Relaxed surfaces of Sr2AlO4 (I4/mmm)

Miller indices refer to the conventional cell with roughly a = 3.8 Å, c = 12.6 Å. A slab's termination, or an adsorbate's site, needn't be the most stable one. Unless it was free, the lattice is the bulk crystal's, which may come from another functional.

A (001) slab (2 Al, 8 O and 4 Sr atoms, net moment 2 μB), relaxed in RPBE:
14
Lattice="3.8882 0 0 0 3.8882 0 0 0 25.6396" pbc="T T F"
O 0 0 7.708
Sr 1.944 1.944 7.894
O 1.944 0 9.645
O 0 1.944 9.645
Al 0 0 9.663
Sr 1.944 1.944 11.463
O 0 0 11.617
O 1.944 1.944 14.022
Sr 0 0 14.177
O 1.944 0 15.995
O 0 1.944 15.995
Al 1.944 1.944 15.976
Sr 0 0 17.746
O 1.944 1.944 17.932

A (001) slab with C added as an adsorbate (4 Al, 1 C, 16 O and 8 Sr atoms, net moment 1.9 μB), relaxed in RPBE with the first 18 atoms held:
29
Lattice="3.8882 3.8882 0 -3.8882 3.8882 0 0 0 25.6396" pbc="T T F"
O 0 0 6.458
O 0 3.888 6.458
Sr -1.944 1.944 6.644
Sr 1.944 1.944 6.644
Al 0 0 8.413
O 0 1.944 8.395
O -1.944 3.888 8.395
Al 0 3.888 8.413
O 1.944 3.888 8.395
O 0 5.832 8.395
Sr -1.944 1.944 10.213
Sr 1.944 1.944 10.213
O 0 0 10.367
O 0 3.888 10.367
O -1.944 1.944 12.772
O 1.944 1.944 12.772
Sr 0 0 12.927
Sr 0 3.888 12.927
Al -1.944 1.944 14.717
O 0 1.947 14.739
Al 1.944 1.944 14.717
O -1.941 3.888 14.739
O 1.941 3.888 14.739
O 0 5.829 14.739
Sr 0 0 16.578
O -1.944 1.944 16.642
O 1.944 1.944 16.642
Sr 0 3.888 16.553
C 0 0 19.485

A (001) slab with C added as an adsorbate (4 Al, 1 C, 16 O and 8 Sr atoms, net moment 2 μB), relaxed in RPBE with the first 18 atoms held:
29
Lattice="3.8882 3.8882 0 -3.8882 3.8882 0 0 0 25.6396" pbc="T T F"
O 0 0 6.458
O 0 3.888 6.458
Sr -1.944 1.944 6.644
Sr 1.944 1.944 6.644
Al 0 0 8.413
O 0 1.944 8.395
O -1.944 3.888 8.395
Al 0 3.888 8.413
O 1.944 3.888 8.395
O 0 5.832 8.395
Sr -1.944 1.944 10.213
Sr 1.944 1.944 10.213
O 0 0 10.367
O 0 3.888 10.367
O -1.944 1.944 12.772
O 1.944 1.944 12.772
Sr 0 0 12.927
Sr 0 3.888 12.927
Al 1.944 1.948 14.569
Al 1.944 5.828 14.569
O 1.943 3.888 14.94
O -0.001 1.944 15.031
O -1.947 3.888 15.04
O -0.001 5.833 15.031
Sr 0.039 3.888 16.584
Sr 3.848 3.888 16.585
O 1.95 2.764 18.022
O 1.95 5.012 18.022
C 1.946 3.888 18.709

A (001) slab with N added as an adsorbate (4 Al, 1 N, 16 O and 8 Sr atoms, net moment 7 μB), relaxed in RPBE with the first 18 atoms held:
29
Lattice="3.8882 3.8882 0 -3.8882 3.8882 0 0 0 25.6396" pbc="T T F"
O 0 0 6.458
O 0 3.888 6.458
Sr -1.944 1.944 6.644
Sr 1.944 1.944 6.644
Al 0 0 8.413
O 0 1.944 8.395
O -1.944 3.888 8.395
Al 0 3.888 8.413
O 1.944 3.888 8.395
O 0 5.832 8.395
Sr -1.944 1.944 10.213
Sr 1.944 1.944 10.213
O 0 0 10.367
O 0 3.888 10.367
O -1.944 1.944 12.772
O 1.944 1.944 12.772
Sr 0 0 12.927
Sr 0 3.888 12.927
Al -1.944 1.944 14.722
O 0 1.945 14.742
Al 1.944 1.944 14.722
O -1.943 3.888 14.742
O 1.943 3.888 14.742
O 0 5.831 14.742
Sr 0 0 16.525
Sr 0 3.888 16.515
O -1.944 1.944 16.665
O 1.944 1.944 16.665
N 0 0 19.631

A (001) slab with N added as an adsorbate (4 Al, 1 N, 16 O and 8 Sr atoms, net moment 2.3 μB), relaxed in RPBE with the first 18 atoms held:
29
Lattice="3.8882 3.8882 0 -3.8882 3.8882 0 0 0 25.6396" pbc="T T F"
O 0 0 6.458
O 0 3.888 6.458
Sr -1.944 1.944 6.644
Sr 1.944 1.944 6.644
Al 0 0 8.413
O 0 1.944 8.395
O -1.944 3.888 8.395
Al 0 3.888 8.413
O 1.944 3.888 8.395
O 0 5.832 8.395
Sr -1.944 1.944 10.213
Sr 1.944 1.944 10.213
O 0 0 10.367
O 0 3.888 10.367
O -1.944 1.944 12.772
O 1.944 1.944 12.772
Sr 0 0 12.927
Sr 0 3.888 12.927
Al 1.942 1.95 14.57
Al 1.942 5.826 14.57
O 1.942 3.888 14.923
O -0.002 1.944 15.03
O -1.947 3.888 15.043
O -0.002 5.832 15.03
Sr 0.046 3.888 16.595
Sr 3.836 3.888 16.594
O 1.94 2.763 17.921
O 1.94 5.014 17.921
N 1.959 3.888 18.707

A (001) slab with H added as an adsorbate (4 Al, 1 H, 16 O and 8 Sr atoms, net moment 2.8 μB), relaxed in RPBE with the first 18 atoms held:
29
Lattice="3.8882 3.8882 0 -3.8882 3.8882 0 0 0 25.6396" pbc="T T F"
O 0 0 6.458
O 0 3.888 6.458
Sr -1.944 1.944 6.644
Sr 1.944 1.944 6.644
Al 0 0 8.413
O 0 1.944 8.395
O -1.944 3.888 8.395
Al 0 3.888 8.413
O 1.944 3.888 8.395
O 0 5.832 8.395
Sr -1.944 1.944 10.213
Sr 1.944 1.944 10.213
O 0 0 10.367
O 0 3.888 10.367
O -1.944 1.944 12.772
O 1.944 1.944 12.772
Sr 0 0 12.927
Sr 0 3.888 12.927
Al 1.944 1.945 14.558
Al -1.944 1.944 14.801
O 0.051 1.944 14.876
O 1.944 3.837 14.876
O -1.944 3.94 14.876
O -0.052 5.833 14.876
Sr 0 0 16.603
Sr 0 3.888 16.603
O -1.944 1.946 16.759
O 1.943 1.945 17.575
H 1.943 1.944 18.547

A (001) slab (4 Al, 16 O and 8 Sr atoms, net moment 3.9 μB), relaxed in RPBE with the first 18 atoms held:
28
Lattice="3.8882 3.8882 0 -3.8882 3.8882 0 0 0 25.6396" pbc="T T F"
O 0 0 6.458
O 0 3.888 6.458
Sr -1.944 1.944 6.644
Sr 1.944 1.944 6.644
Al 0 0 8.413
O 0 1.944 8.395
O -1.944 3.888 8.395
Al 0 3.888 8.413
O 1.944 3.888 8.395
O 0 5.832 8.395
Sr -1.944 1.944 10.213
Sr 1.944 1.944 10.213
O 0 0 10.367
O 0 3.888 10.367
O -1.944 1.944 12.772
O 1.944 1.944 12.772
Sr 0 0 12.927
Sr 0 3.888 12.927
Al -1.944 1.944 14.726
O 0 1.944 14.744
Al 1.944 1.944 14.727
O -1.944 3.888 14.744
O 1.944 3.888 14.744
O 0 5.832 14.744
Sr 0 0 16.494
Sr -0.001 3.888 16.494
O -1.944 1.945 16.68
O 1.943 1.943 16.681

A (001) slab with O added as an adsorbate (4 Al, 17 O and 8 Sr atoms, net moment 3.8 μB), relaxed in RPBE with the first 18 atoms held:
29
Lattice="3.8882 3.8882 0 -3.8882 3.8882 0 0 0 25.6396" pbc="T T F"
O 0 0 6.458
O 0 3.888 6.458
Sr -1.944 1.944 6.644
Sr 1.944 1.944 6.644
Al 0 0 8.413
O 0 1.944 8.395
O -1.944 3.888 8.395
Al 0 3.888 8.413
O 1.944 3.888 8.395
O 0 5.832 8.395
Sr -1.944 1.944 10.213
Sr 1.944 1.944 10.213
O 0 0 10.367
O 0 3.888 10.367
O -1.944 1.944 12.772
O 1.944 1.944 12.772
Sr 0 0 12.927
Sr 0 3.888 12.927
Al -1.941 1.944 14.546
Al -1.939 5.832 14.802
O -0.055 1.944 14.898
O -1.941 3.824 14.895
O 1.948 3.952 14.895
O 0.056 5.832 14.868
Sr -3.88 3.892 16.598
Sr 0.008 3.885 16.598
O -1.906 5.832 16.732
O 1.54 5.832 17.677
O -1.092 1.944 18.154

A (001) slab with O added as an adsorbate (4 Al, 17 O and 8 Sr atoms, net moment 1.9 μB), relaxed in RPBE with the first 18 atoms held:
29
Lattice="3.8882 3.8882 0 -3.8882 3.8882 0 0 0 25.6396" pbc="T T F"
O 0 0 6.458
O 0 3.888 6.458
Sr -1.944 1.944 6.644
Sr 1.944 1.944 6.644
Al 0 0 8.413
O 0 1.944 8.395
O -1.944 3.888 8.395
Al 0 3.888 8.413
O 1.944 3.888 8.395
O 0 5.832 8.395
Sr -1.944 1.944 10.213
Sr 1.944 1.944 10.213
O 0 0 10.367
O 0 3.888 10.367
O -1.944 1.944 12.772
O 1.944 1.944 12.772
Sr 0 0 12.927
Sr 0 3.888 12.927
Al -1.929 5.832 14.579
Al 1.929 5.832 14.579
O 0 5.832 14.865
O 0 1.944 15.026
O -1.944 3.888 14.978
O 1.944 3.888 14.978
Sr 0 3.931 16.614
Sr 0 7.733 16.614
O -1.245 5.832 17.69
O 1.245 5.832 17.69
O 0 5.832 18.531

A (001) slab with CO added as an adsorbate (4 Al, 1 C, 17 O and 8 Sr atoms, net moment 3.9 μB), relaxed in RPBE with the first 18 atoms held:
30
Lattice="3.8882 3.8882 0 -3.8882 3.8882 0 0 0 25.6396" pbc="T T F"
O 0 0 6.458
O 0 3.888 6.458
Sr -1.944 1.944 6.644
Sr 1.944 1.944 6.644
Al 0 0 8.413
O 0 1.944 8.395
O -1.944 3.888 8.395
Al 0 3.888 8.413
O 1.944 3.888 8.395
O 0 5.832 8.395
Sr -1.944 1.944 10.213
Sr 1.944 1.944 10.213
O 0 0 10.367
O 0 3.888 10.367
O -1.944 1.944 12.772
O 1.944 1.944 12.772
Sr 0 0 12.927
Sr 0 3.888 12.927
Al -1.945 1.944 14.729
O 0 1.943 14.743
Al 1.946 1.945 14.723
O -1.945 3.888 14.743
O 1.945 3.89 14.746
O 0.001 5.834 14.745
Sr 0.003 0.004 16.487
Sr -0.001 3.888 16.517
O -1.936 1.954 16.692
O -1.942 5.833 16.671
C 0.876 4.845 19.414
O 1.4 5.431 20.242

A (001) slab with CO added as an adsorbate (4 Al, 1 C, 17 O and 8 Sr atoms, net moment 3.9 μB), relaxed in RPBE with the first 18 atoms held:
30
Lattice="3.8882 3.8882 0 -3.8882 3.8882 0 0 0 25.6396" pbc="T T F"
O 0 0 6.458
O 0 3.888 6.458
Sr -1.944 1.944 6.644
Sr 1.944 1.944 6.644
Al 0 0 8.413
O 0 1.944 8.395
O -1.944 3.888 8.395
Al 0 3.888 8.413
O 1.944 3.888 8.395
O 0 5.832 8.395
Sr -1.944 1.944 10.213
Sr 1.944 1.944 10.213
O 0 0 10.367
O 0 3.888 10.367
O -1.944 1.944 12.772
O 1.944 1.944 12.772
Sr 0 0 12.927
Sr 0 3.888 12.927
Al -1.944 1.944 14.727
O 0 1.944 14.745
Al 1.945 1.944 14.727
O -1.944 3.888 14.745
O 1.944 3.888 14.745
O 0 5.832 14.745
Sr 0.001 0.001 16.501
Sr 0.001 3.887 16.49
O -1.943 5.832 16.683
O 1.944 5.831 16.683
O -0.032 7.532 19.946
C -0.058 7.125 21.01

A (001) slab with CO added as an adsorbate (4 Al, 1 C, 17 O and 8 Sr atoms, net moment 2 μB), relaxed in RPBE with the first 18 atoms held:
30
Lattice="3.8882 3.8882 0 -3.8882 3.8882 0 0 0 25.6396" pbc="T T F"
O 0 0 6.458
O 0 3.888 6.458
Sr -1.944 1.944 6.644
Sr 1.944 1.944 6.644
Al 0 0 8.413
O 0 1.944 8.395
O -1.944 3.888 8.395
Al 0 3.888 8.413
O 1.944 3.888 8.395
O 0 5.832 8.395
Sr -1.944 1.944 10.213
Sr 1.944 1.944 10.213
O 0 0 10.367
O 0 3.888 10.367
O -1.944 1.944 12.772
O 1.944 1.944 12.772
Sr 0 0 12.927
Sr 0 3.888 12.927
Al 1.944 1.944 14.532
Al -1.944 1.944 14.853
O 0.066 1.944 14.938
O 1.944 3.822 14.938
O -1.944 3.955 14.938
O -0.066 5.832 14.938
Sr 0 0 16.461
Sr 0 3.888 16.461
O -1.944 1.944 16.891
O 1.944 1.944 18.887
C 1.944 1.944 20.066
O 1.944 1.944 21.237

A (213) slab (7 Al, 28 O and 14 Sr atoms, net moment 5 μB), relaxed in r2SCAN with the first 18 atoms held:
49
Lattice="6.7763 0 0 1.068 8.4397 0 0 0 26.3623" pbc="T T F"
Sr 6.268 6.067 11.465
Al 3.572 0.405 11.579
O 4.106 4.625 11.579
Sr 1.945 3.184 11.693
O 5.34 0.182 12.31
O 1.805 5.774 12.422
O 4.106 7.198 12.366
Sr 5.2 2.772 13.039
O 3.038 1.33 13.153
Al 3.572 5.55 13.153
Sr 1.945 8.329 13.267
O 3.038 3.903 13.94
O 5.34 5.327 13.884
O 0.737 2.479 13.996
Sr 5.2 7.917 14.613
Al 2.504 2.256 14.727
O 3.038 6.475 14.727
Sr 0.877 5.034 14.841
O 5.146 7.947 7.414
Sr 0.547 4.319 8.436
Sr 3.196 1.41 8.621
O 5.466 2.704 8.599
Al 5.762 6.942 8.676
O 5.091 5.377 9.103
O 7.48 6.719 9.065
O 2.766 3.799 9.26
Al 4.555 3.759 9.963
O 5.187 7.946 10.01
Sr 6.28 0.869 10.077
Sr 2.967 6.452 10.156
O 6.441 3.471 10.583
O 1.793 0.622 10.755
O 4.124 2.062 10.8
O 1.961 0.601 15.506
O 4.284 2.036 15.566
O 7.488 7.626 15.743
Sr 4.189 4.65 16.141
Sr 6.586 1.764 16.179
Al 2.605 7.357 16.325
O 1.966 3.111 16.425
O 4.405 7.299 17.044
O 2.074 5.744 17.22
O 6.432 4.399 17.286
Sr 2.968 1.2 17.594
Al 1.357 4.227 17.592
O 1.722 8.433 17.737
Sr 6.605 6.829 17.88
O 3.097 3.273 19.184
O 1.775 3.534 19.257

A (312) slab (9 Al, 36 O and 18 Sr atoms, net moment 7 μB), relaxed in r2SCAN with the first 25 atoms held:
63
Lattice="6.7763 0 0 2.5045 11.2467 0 0 0 26.0595" pbc="T T F"
Sr 6.268 3.668 11.244
O 4.272 9.344 11.272
O 5.174 1.322 11.497
O 3.038 6.945 11.497
O 1.805 4.546 11.722
Sr 6.585 10.223 11.751
Al 3.572 5.218 12.088
Sr 0.56 0.213 12.425
O 5.34 5.889 12.454
O 4.106 3.49 12.678
O 8.747 9.114 12.678
O 2.873 1.091 12.903
Sr 7.653 6.768 12.932
Al 4.64 1.763 13.269
O 6.408 2.434 13.635
Sr 4.132 8.004 13.606
O 5.174 0.035 13.86
O 3.038 5.658 13.86
Sr 1.945 3.312 14.113
O 6.445 8.883 14.084
Al 8.213 9.554 14.45
Sr 5.2 4.549 14.787
O 3.204 10.226 14.816
O 4.106 2.203 15.041
O 1.97 7.827 15.041
O 3.438 4.645 7.593
Sr 7.175 2.685 7.792
O 6.435 0.343 7.976
O 2.515 3.679 8.25
Sr 7.82 9.47 8.374
O 6.315 5.026 8.664
Al 4.732 4.263 8.776
O 5.119 2.579 9.059
O 3.09 8.269 9.06
Sr 4.126 10.62 9.122
O 3.947 0.029 9.391
Sr 1.897 5.884 9.397
Al 5.65 0.872 9.696
O 0.72 1.607 10.028
Sr 5.156 7.125 10.183
O 4.086 4.83 10.295
O 7.468 7.994 10.427
O 8.77 10.411 10.354
Sr 3.014 2.409 10.58
Al 2.507 8.65 10.904
Sr 5.446 11.142 15.189
O 7.51 5.419 15.418
Al 2.528 6.105 15.647
Sr 6.284 1.145 15.94
O 4.212 6.799 16.002
O 7.697 10.062 16.284
O 3.061 4.336 16.396
Sr 6.476 7.744 16.386
O 1.833 2.255 16.533
Al 3.708 2.61 16.727
O 5.382 3.34 17.093
Sr 3.062 8.825 17.171
O 1.62 6.467 17.309
O 5.269 9.683 17.448
O 4.1 1.031 17.516
Sr 7.582 4.171 17.611
Al 6.733 10.566 17.743
O 8.059 9.826 18.642

A (310) slab (9 Al, 36 O and 18 Sr atoms, net moment 7 μB), relaxed in r2SCAN with the first 23 atoms held:
63
Lattice="8.6525 0 0 0.2886 8.6477 0 0 0 26.2276" pbc="T T F"
O 8.234 0.432 11.309
O 4.052 4.756 11.309
Sr 2.111 0.368 11.911
O 3.923 2.12 11.911
Al 5.307 3.459 11.911
O 6.691 4.798 11.911
Sr 8.503 6.55 11.911
O 6.562 2.162 12.512
O 2.38 6.486 12.512
Al 7.816 0.865 13.114
O 0.548 2.204 13.114
Sr 2.359 3.956 13.114
Sr 4.909 6.422 13.114
O 6.72 8.174 13.114
O 4.889 3.891 13.715
O 0.707 8.215 13.715
Sr 4.869 1.361 14.317
Sr 7.418 3.827 14.317
O 0.577 5.579 14.317
Al 1.961 6.918 14.317
O 3.346 8.257 14.317
O 7.398 1.297 14.918
O 3.216 5.621 14.918
O 0.965 7.947 7.883
O 4.702 1.657 8.202
O 7.124 3.996 8.203
Sr 0.513 5.642 8.434
Sr 3.284 8.323 8.434
Al 6.253 2.473 8.501
O 3.213 5.624 8.848
O 7.432 1.254 8.897
Al 8.625 0.023 9.47
O 1.446 1.332 9.637
Sr 3.17 3.123 9.576
Sr 5.712 5.582 9.575
O 7.56 7.241 9.634
O 5.704 3.047 10.125
O 1.531 7.361 10.055
O 1.371 4.709 10.636
O 4.187 7.434 10.638
Al 2.809 6.041 10.669
Sr 5.742 0.446 10.758
Sr 8.302 2.923 10.756
Sr 1.29 1.254 15.356
Sr 7.67 7.432 15.444
Al 4.43 4.376 15.533
O 3.084 2.942 15.581
O 5.902 5.696 15.599
O 1.513 7.303 16.204
O 5.785 3.031 16.291
Al 6.994 1.607 16.61
Sr 4.088 7.341 16.618
Sr 1.56 4.844 16.658
O 5.503 0.53 16.798
O 8.059 3.179 16.857
O 8.188 0.509 17.373
O 4.014 4.767 17.424
Al 1.198 8.188 17.719
Sr 3.905 2.156 17.755
Sr 6.432 4.833 17.776
O 2.396 0.384 17.933
O 8.437 6.097 18.206
O 0.806 6.78 18.847

A (321) slab (10 Al, 40 O and 20 Sr atoms, net moment 8 μB), relaxed in r2SCAN with the first 26 atoms held:
70
Lattice="6.7763 0 0 1.4365 12.6351 0 0 0 25.764" pbc="T T F"
Sr 5.2 7.925 11.004
O 7.513 8.903 11.217
O 5.174 3.332 11.38
Al 2.504 9.65 11.38
O 4.272 10.397 11.543
Sr 6.585 11.374 11.756
O 4.106 5.745 11.906
Sr 1.628 0.115 12.055
O 3.941 1.093 12.268
Al 5.708 1.84 12.431
O 3.038 8.157 12.431
O 0.7 2.587 12.594
Sr 3.013 3.564 12.807
O 1.97 10.57 12.957
Sr 6.268 4.94 13.107
O 1.805 5.918 13.32
O 6.242 0.347 13.483
Al 3.572 6.665 13.483
O 5.34 7.412 13.645
Sr 7.653 8.389 13.858
O 5.174 2.76 14.008
Sr 4.132 9.765 14.158
O 6.445 10.743 14.371
O 4.106 5.172 14.534
Al 1.436 11.49 14.534
O 3.204 12.237 14.697
Sr 6.304 6.289 7.91
O 1.797 7.408 7.915
O 2.053 11.373 7.958
O 5.063 8.464 8.061
O 6.616 1.427 8.204
Al 3.457 7.728 8.47
Sr 7.508 9.52 8.667
O 5.582 4.146 8.822
Sr 4.19 10.95 8.977
O 6.42 11.965 9.24
O 4.059 6.29 9.273
Al 1.475 12.592 9.252
O 1.804 0.773 9.525
Sr 4.176 1.733 9.559
O 3.033 8.801 9.806
Sr 0.676 3.022 9.937
O 3.031 3.902 10.238
Al 4.639 4.867 10.303
O 1.977 11.137 10.302
O 6.476 5.594 10.361
O 6.249 0.921 10.84
Sr 1.974 6.531 10.79
Sr 4.116 0.567 14.76
Sr 0.511 2.001 15.131
O 3.043 7.532 15.182
O 2.787 2.994 15.572
Al 4.686 3.669 15.59
O 6.361 4.536 15.686
O 1.962 10.028 15.677
Sr 1.819 5.433 15.843
O 7.679 12.322 16.133
Sr 5.126 6.611 16.251
O 7.255 7.721 16.471
Al 2.709 8.675 16.455
O 5.159 2.211 16.638
Sr 6.532 10.195 16.913
O 4.252 9.283 16.998
O 3.751 4.497 17.114
Sr 3.233 11.739 17.152
Al 5.789 0.784 17.432
O 1.458 8.018 17.566
O 4.199 0.025 17.883
Sr 2.996 2.269 17.945
O 0.676 1.097 18.021

A (310) slab (9 Al, 36 O and 18 Sr atoms, net moment 7 μB), relaxed in r2SCAN with the first 28 atoms held:
63
Lattice="8.6525 0 0 0.2886 8.6477 0 0 0 25.6261" pbc="T T F"
Sr 2.111 0.368 10.708
O 3.923 2.12 10.708
Al 5.307 3.459 10.708
O 6.691 4.798 10.708
Sr 8.503 6.55 10.708
O 6.562 2.162 11.309
O 2.38 6.486 11.309
Al 7.816 0.865 11.911
O 0.548 2.204 11.911
Sr 2.359 3.956 11.911
Sr 4.909 6.422 11.911
O 6.72 8.174 11.911
O 4.889 3.891 12.512
O 0.707 8.215 12.512
Sr 4.869 1.361 13.114
Sr 7.418 3.827 13.114
O 0.577 5.579 13.114
Al 1.961 6.918 13.114
O 3.346 8.257 13.114
O 7.398 1.297 13.715
O 3.216 5.621 13.715
Sr 1.275 1.233 14.317
O 3.086 2.985 14.317
Al 4.471 4.324 14.317
O 5.855 5.663 14.317
Sr 7.666 7.415 14.317
O 5.725 3.027 14.918
O 1.543 7.351 14.918
O 0.307 1.045 7.311
O 1.262 1.772 7.932
O 3.452 5.437 7.883
O 7.342 7.467 8.302
Sr 5.781 5.674 8.448
Sr 3.232 3.149 8.451
Al 8.833 8.303 8.488
O 5.716 3.043 8.851
O 1.561 7.371 8.877
Al 2.747 6.123 9.471
Sr 5.669 0.514 9.613
Sr 8.188 3.03 9.615
O 1.413 4.671 9.655
O 4.199 7.421 9.687
O 8.253 0.543 10.003
O 4.042 4.79 10.071
Sr 1.505 4.855 15.433
Sr 4.038 7.306 15.432
O 5.572 0.331 15.6
Al 6.95 1.76 15.585
O 8.424 3.09 15.602
O 4.054 4.754 16.105
O 8.239 0.427 16.305
Al 1.16 7.746 16.608
Sr 4.033 2.243 16.673
Sr 6.566 4.692 16.672
O 2.039 0.581 16.821
O 8.292 6.629 16.821
O 6.54 2.183 17.436
O 2.293 6.575 17.364
Al 3.485 5.343 17.721
Sr 0.543 2.3 17.754
Sr 6.624 8.181 17.753
O 2.584 3.828 18.03
O 5.029 6.192 18.03

A (110) slab (4 Al, 16 O and 8 Sr atoms, net moment 4 μB), relaxed in r2SCAN:
28
Lattice="5.3803 0 0 -2.6901 6.2195 0 0 0 26.1606" pbc="T T F"
O 1.23 0 7.788
Sr 2.638 1.844 9.096
O -0.061 1.878 9.065
O 2.629 4.341 9.065
Sr -0.052 4.376 9.096
Al 0.111 0 9.216
O 3.968 0 10.224
O 1.349 0 10.498
Al 2.717 0 11.738
O 2.75 1.949 11.7
O 0.06 4.271 11.7
Sr 0.036 1.78 11.782
Sr 2.726 4.439 11.782
O 4.112 0 13.006
O 1.421 0 13.154
Al 0.027 0 14.423
Sr 2.726 1.78 14.378
Sr 0.036 4.439 14.378
O 0.06 1.949 14.461
O 2.75 4.271 14.461
O 4.039 0 15.662
O 1.278 0 15.937
Al 2.801 0 16.944
Sr -0.052 1.844 17.064
O 2.629 1.878 17.096
O -0.061 4.341 17.096
Sr 2.638 4.376 17.064
O 3.921 0 18.373

A (112) slab (10 Al, 40 O and 20 Sr atoms, net moment 8 μB), relaxed in r2SCAN with the first 26 atoms held:
70
Lattice="6.7763 0 0 0 10.7606 0 0 0 27.7454" pbc="T T F"
Sr 0.56 0 12.108
Sr 0.56 5.38 12.108
O 0.7 2.69 12.168
O 0.7 8.07 12.168
O 5.174 1.345 12.638
O 5.174 4.035 12.638
O 5.174 6.725 12.638
O 5.174 9.416 12.638
O 2.873 0 13.108
O 2.873 5.38 13.108
Sr 3.013 2.69 13.169
Sr 3.013 8.07 13.169
Al 4.64 0 13.873
Al 4.64 5.38 13.873
O 6.408 0 14.637
Sr 6.268 2.69 14.577
O 6.408 5.38 14.637
Sr 6.268 8.07 14.577
O 4.106 1.345 15.107
O 4.106 4.035 15.107
O 4.106 6.725 15.107
O 4.106 9.416 15.107
Sr 1.945 0 15.638
O 1.805 2.69 15.577
Sr 1.945 5.38 15.638
O 1.805 8.07 15.577
O 5.746 5.35 7.837
O 0.296 1.547 7.979
O 0.501 9.174 7.984
Sr 5.172 7.906 8.238
Sr 5.13 2.922 8.274
O 4.992 10.446 8.369
Al 0.066 10.745 8.945
Al 0.054 5.38 9.186
O 1.792 5.377 9.514
Sr 1.62 2.628 9.82
Sr 1.656 8.103 9.849
O 1.716 0.029 9.876
O 6.209 1.355 10.117
O 6.265 3.998 10.138
O 6.269 6.764 10.13
O 6.193 9.395 10.081
O 3.926 2.724 10.559
O 3.928 8.012 10.594
Sr 4.03 0.005 10.692
Sr 4.022 5.381 10.754
Al 5.685 2.709 11.42
Al 5.672 8.044 11.416
Al 3.616 2.707 16.295
Al 3.615 8.053 16.294
Sr 5.242 0 16.922
Sr 5.27 5.381 16.985
O 5.375 2.719 17.19
O 5.375 8.042 17.189
O 3.133 1.309 17.691
O 3.025 3.993 17.651
O 3.025 6.768 17.651
O 3.132 9.452 17.691
O 0.661 0 17.916
Sr 0.899 2.626 17.895
Sr 0.898 8.135 17.895
O 0.693 5.381 18.185
Al 2.39 5.381 18.496
Al 2.254 0 18.702
Sr 4.23 2.941 19.415
Sr 4.229 7.82 19.416
O 4.64 5.381 19.658
O 2.335 1.467 19.78
O 2.335 9.295 19.78
O 3.192 5.38 20.105
